Relaxed structures: Fm-3m LiCl(100) on R-3m Sr3P2O8(01-12)

6 cells of LiCl(100) on 2 of Sr3P2O8(01-12), with [011] along [01-1-1]; the film is strained by +1.2% and −0.5% in the plane and +0.0% along its normal. The learned potential PET-MAD placed the film on the substrate, for up to three pairs of terminations. DFT then relaxed up to 6 Å on each side of the interface, with the rest of the substrate held and the rest of the film rigid, and the same atoms of each slab alone.

The interface (48 Cl, 48 Li, 80 O, 20 P and 30 Sr atoms), relaxed in r2SCAN+rVV10:
226
Lattice="0 7.2728 0 -10.7265 0 0 0 0 56" pbc="T T F"
O -8.045 3.683 7.52
O -2.681 3.683 7.52
Sr -5.365 3.048 8.006
Sr -0.002 3.048 8.006
O -8.037 6.2 8.127
O -2.674 6.2 8.127
P -8.043 4.766 8.611
P -2.68 4.766 8.611
O -9.35 1.553 9.453
O -6.74 1.552 9.455
O -3.987 1.553 9.453
O -1.377 1.552 9.455
O -9.318 4.544 9.524
O -6.769 4.541 9.527
O -3.955 4.544 9.524
O -1.406 4.541 9.527
Sr -10.725 6.704 9.629
Sr -5.361 6.704 9.629
P -8.045 1.377 10.262
P -2.682 1.377 10.262
O -8.045 7.269 10.944
O -2.681 7.269 10.944
Sr -10.725 2.969 11.302
Sr -5.362 2.969 11.302
O -8.047 2.47 11.379
O -2.683 2.47 11.379
O -5.364 5.542 11.841
O -0.001 5.542 11.841
Sr -8.044 5.032 11.913
Sr -2.681 5.032 11.913
O -5.363 0.746 12.268
O 0 0.746 12.268
P -5.363 6.643 12.934
P 0 6.643 12.934
O -9.469 3.477 13.621
O -6.621 3.477 13.621
O -4.105 3.477 13.621
O -1.258 3.477 13.621
Sr -8.045 1.34 13.718
Sr -2.682 1.34 13.718
O -9.469 6.476 13.815
O -6.621 6.476 13.815
O -4.105 6.476 13.815
O -1.258 6.476 13.815
P -5.363 3.31 14.502
P 0 3.31 14.502
O -5.363 1.927 15.153
O 0 1.927 15.153
Sr -8.045 4.933 15.45
Sr -2.682 4.933 15.45
O -5.363 4.404 15.593
O 0 4.404 15.593
O -8.045 0.253 16.046
O -2.682 0.253 16.046
Sr -5.363 6.997 16.189
Sr 0 6.997 16.189
O -8.045 2.731 16.486
O -2.682 2.731 16.486
P -8.045 1.348 17.137
P -2.682 1.348 17.137
O -9.303 5.454 17.824
O -6.787 5.454 17.824
O -3.939 5.454 17.824
O -1.424 5.454 17.824
Sr -5.363 3.318 17.921
Sr 0 3.318 17.921
O -9.303 1.181 18.018
O -6.787 1.181 18.018
O -3.939 1.181 18.018
O -1.424 1.181 18.018
P -8.045 5.287 18.705
P -2.682 5.287 18.705
O -8.045 3.904 19.356
O -2.682 3.904 19.356
Sr -5.363 6.911 19.652
Sr 0 6.911 19.652
O -8.045 6.382 19.795
O -2.682 6.382 19.795
O -5.363 2.231 20.249
O 0 2.231 20.249
Sr -8.045 1.702 20.392
Sr -2.682 1.702 20.392
O -5.363 4.709 20.688
O 0 4.709 20.688
P -5.363 3.325 21.339
P 0 3.325 21.339
O -9.469 0.159 22.027
O -6.621 0.159 22.027
O -4.105 0.159 22.027
O -1.258 0.159 22.027
Sr -8.045 5.295 22.123
Sr -2.682 5.295 22.123
O -9.469 3.158 22.22
O -6.621 3.158 22.22
O -4.105 3.158 22.22
O -1.258 3.158 22.22
P -5.363 0.01 22.903
P 0 7.247 22.907
O 0 5.846 23.512
O -5.363 5.916 23.595
Sr -8.079 1.606 23.901
Sr -2.647 1.605 23.904
O 0.001 1.041 24.028
O -5.362 1.128 23.985
O -7.982 4.19 24.45
O -2.748 4.19 24.453
Sr -5.364 3.676 24.562
Sr 0 3.692 24.564
O -7.931 6.674 24.913
O -2.792 6.675 24.917
P -8.011 5.281 25.564
P -2.714 5.281 25.568
Sr -5.37 7.178 26.12
O -9.296 2.149 26.199
O -1.425 2.155 26.191
O -9.338 5.135 26.32
O -1.385 5.133 26.321
O -6.773 2.028 26.447
O -6.74 5.074 26.426
O -3.984 5.075 26.43
Sr 0 7.25 26.416
O -3.943 2.008 26.476
P -8.131 1.913 27.21
P -2.574 1.911 27.219
O -8.313 0.505 27.778
O -2.358 0.508 27.791
Sr -10.719 3.727 27.863
Sr -5.358 3.674 27.969
O -8.189 3.006 28.286
O -2.513 3.007 28.292
Cl -10.701 6.048 29.514
Li -8.498 7.049 29.468
Li -2.169 7.064 29.487
Li -8.463 3.093 30.162
Li -2.231 3.094 30.165
Cl -10.71 2.201 30.339
Cl -6.99 5.064 30.343
Cl -3.693 5.06 30.359
Cl -6.966 1.394 30.702
Cl -3.708 1.387 30.717
Li -5.34 6.84 30.948
Li -5.333 3.185 31.151
Li -10.704 1.561 32.969
Cl -8.903 3.369 33.146
Li -7.247 1.461 33.24
Li -3.431 1.46 33.245
Cl -1.778 3.368 33.153
Cl -8.948 6.959 33.16
Cl -1.732 6.957 33.163
Cl -5.343 3.336 33.343
Li -10.703 5.186 33.307
Li -7.241 5.176 33.282
Li -3.44 5.176 33.276
Cl -5.343 6.88 33.273
Cl -10.704 1.508 35.758
Cl -7.128 1.508 35.758
Cl -3.553 1.508 35.758
Li -8.916 3.326 35.758
Li -5.341 3.326 35.758
Li -1.765 3.326 35.758
Cl -10.704 5.144 35.758
Cl -7.128 5.144 35.758
Cl -3.553 5.144 35.758
Li -8.916 6.962 35.758
Li -5.341 6.962 35.758
Li -1.765 6.962 35.758
Li -10.704 1.508 38.298
Li -7.128 1.508 38.298
Li -3.553 1.508 38.298
Cl -8.916 3.326 38.298
Cl -5.341 3.326 38.298
Cl -1.765 3.326 38.298
Li -10.704 5.144 38.298
Li -7.128 5.144 38.298
Li -3.553 5.144 38.298
Cl -8.916 6.962 38.298
Cl -5.341 6.962 38.298
Cl -1.765 6.962 38.298
Cl -10.704 1.508 40.839
Cl -7.128 1.508 40.839
Cl -3.553 1.508 40.839
Li -8.916 3.326 40.839
Li -5.341 3.326 40.839
Li -1.765 3.326 40.839
Cl -10.704 5.144 40.839
Cl -7.128 5.144 40.839
Cl -3.553 5.144 40.839
Li -8.916 6.962 40.839
Li -5.341 6.962 40.839
Li -1.765 6.962 40.839
Li -10.704 1.508 43.38
Li -7.128 1.508 43.38
Li -3.553 1.508 43.38
Cl -8.916 3.326 43.38
Cl -5.341 3.326 43.38
Cl -1.765 3.326 43.38
Li -10.704 5.144 43.38
Li -7.128 5.144 43.38
Li -3.553 5.144 43.38
Cl -8.916 6.962 43.38
Cl -5.341 6.962 43.38
Cl -1.765 6.962 43.38
Cl -10.704 1.505 45.893
Cl -7.128 1.505 45.893
Cl -3.553 1.505 45.893
Cl -10.704 5.141 45.893
Cl -7.128 5.141 45.893
Cl -3.553 5.141 45.893
Li -8.907 3.332 45.959
Li -5.331 3.332 45.959
Li -1.756 3.332 45.959
Li -8.907 6.968 45.959
Li -5.331 6.968 45.959
Li -1.756 6.968 45.959
Li -10.701 1.511 48.32
Li -7.126 1.511 48.32
Li -3.55 1.511 48.32
Li -10.701 5.147 48.32
Li -7.126 5.147 48.32
Li -3.55 5.147 48.32
Cl -8.913 3.323 48.495
Cl -5.338 3.323 48.495
Cl -1.762 3.323 48.495
Cl -8.913 6.96 48.495
Cl -5.338 6.96 48.495
Cl -1.762 6.96 48.495

The strained slab of Fm-3m LiCl(100) alone (48 Cl and 48 Li atoms), relaxed in r2SCAN+rVV10:
96
Lattice="0 7.2728 0 -10.7265 0 0 0 0 32" pbc="T T F"
Cl -10.712 1.511 7.074
Cl -7.135 1.522 7.074
Cl -3.558 1.515 7.077
Cl -10.697 5.149 7.074
Cl -7.12 5.158 7.075
Cl -3.55 5.151 7.072
Li -8.909 3.348 7.258
Li -1.76 3.333 7.257
Li -5.341 3.36 7.253
Li -8.917 6.985 7.256
Li -5.343 6.992 7.266
Li -1.773 6.977 7.26
Li -10.706 1.52 9.602
Li -7.134 1.522 9.6
Li -3.557 1.522 9.602
Li -10.705 5.157 9.595
Li -7.127 5.156 9.596
Li -3.552 5.157 9.597
Cl -8.913 3.337 9.676
Cl -5.341 3.333 9.677
Cl -1.763 3.333 9.675
Cl -8.915 6.975 9.676
Cl -5.34 6.971 9.675
Cl -1.763 6.969 9.675
Cl -10.703 1.519 12.191
Cl -7.128 1.519 12.191
Cl -3.552 1.519 12.191
Li -8.916 3.337 12.191
Li -5.34 3.337 12.191
Li -1.765 3.337 12.191
Cl -10.703 5.156 12.191
Cl -7.128 5.156 12.191
Cl -3.552 5.156 12.191
Li -8.916 6.974 12.191
Li -5.34 6.974 12.191
Li -1.765 6.974 12.191
Li -10.703 1.519 14.732
Li -7.128 1.519 14.732
Li -3.552 1.519 14.732
Cl -8.916 3.337 14.732
Cl -5.34 3.337 14.732
Cl -1.765 3.337 14.732
Li -10.703 5.156 14.732
Li -7.128 5.156 14.732
Li -3.552 5.156 14.732
Cl -8.916 6.974 14.732
Cl -5.34 6.974 14.732
Cl -1.765 6.974 14.732
Cl -10.703 1.519 17.273
Cl -7.128 1.519 17.273
Cl -3.552 1.519 17.273
Li -8.916 3.337 17.273
Li -5.34 3.337 17.273
Li -1.765 3.337 17.273
Cl -10.703 5.156 17.273
Cl -7.128 5.156 17.273
Cl -3.552 5.156 17.273
Li -8.916 6.974 17.273
Li -5.34 6.974 17.273
Li -1.765 6.974 17.273
Li -10.703 1.519 19.814
Li -7.128 1.519 19.814
Li -3.552 1.519 19.814
Cl -8.916 3.337 19.814
Cl -5.34 3.337 19.814
Cl -1.765 3.337 19.814
Li -10.703 5.156 19.814
Li -7.128 5.156 19.814
Li -3.552 5.156 19.814
Cl -8.916 6.974 19.814
Cl -5.34 6.974 19.814
Cl -1.765 6.974 19.814
Cl -10.703 1.516 22.327
Cl -7.128 1.516 22.327
Cl -3.552 1.516 22.327
Cl -10.703 5.153 22.327
Cl -7.128 5.153 22.327
Cl -3.552 5.153 22.327
Li -8.906 3.344 22.393
Li -5.331 3.344 22.393
Li -1.755 3.344 22.393
Li -8.906 6.98 22.393
Li -5.331 6.98 22.393
Li -1.755 6.98 22.393
Li -10.7 1.522 24.753
Li -7.125 1.522 24.753
Li -3.55 1.522 24.753
Li -10.7 5.159 24.753
Li -7.125 5.159 24.753
Li -3.55 5.159 24.753
Cl -8.913 3.335 24.928
Cl -5.337 3.335 24.928
Cl -1.762 3.335 24.928
Cl -8.913 6.971 24.928
Cl -5.337 6.971 24.928
Cl -1.762 6.971 24.928
